Relaxed crystal structures

Pt2InTe3 (P-3m1), relaxed in r2SCAN:
{"group": "P-3m1", "cell": {"a": 8.013, "c": 5.527}, "sites": [["Pt", "1a", 0, 0, 0], ["Pt", "3e", 0.5, 0, 0], ["In", "2d", "1/3", "2/3", 0.2952], ["Te", "6i", 0.1706, 0.8294, 0.7566]]}

Pt3Te2 (R32), relaxed in r2SCAN:
{"group": "R32", "cell": {"a": 6.756, "c": 8.073}, "sites": [["Pt", "9d", 0.2444, 0, 0], ["Te", "6c", 0, 0, 0.2677]]}

Pt3Te2 (Cmcm), relaxed in r2SCAN:
{"group": "Cmcm", "cell": {"a": 3.986, "b": 12.453, "c": 8.041}, "sites": [["Pt", "4c", 0, 0.4719, 0.25], ["Pt", "8f", 0, 0.667, 0.0684], ["Te", "4a", 0, 0, 0], ["Te", "4c", 0, 0.2617, 0.25]]}

Pt3Pb2Te2 (Pmmn), relaxed in r2SCAN:
{"group": "Pmmn", "origin": 2, "cell": {"a": 5.992, "b": 8.647, "c": 6.867}, "sites": [["Pt", "2a", 0.25, 0.25, 0.1718], ["Pt", "4c", 0, 0, 0], ["Pb", "2a", 0.25, 0.25, 0.7596], ["Pb", "2b", 0.25, 0.75, 0.7948], ["Te", "4e", 0.25, 0.5316, 0.3131]]}

Pd3Pb2Te2 (Pmmn), relaxed in r2SCAN:
{"group": "Pmmn", "origin": 2, "cell": {"a": 5.99, "b": 8.66, "c": 6.608}, "sites": [["Pd", "2a", 0.25, 0.25, 0.1943], ["Pd", "4c", 0, 0, 0], ["Pb", "2a", 0.25, 0.25, 0.7539], ["Pb", "2b", 0.25, 0.75, 0.8055], ["Te", "4e", 0.25, 0.5385, 0.3213]]}

Pt3Pb2Te2 (R-3m), relaxed in r2SCAN:
{"group": "R-3m", "cell": {"a": 6.048, "c": 15.859}, "sites": [["Pt", "9d", 0.5, 0, 0.5], ["Pb", "3a", 0, 0, 0], ["Pb", "3b", 0, 0, 0.5], ["Te", "6c", 0, 0, 0.2896]]}
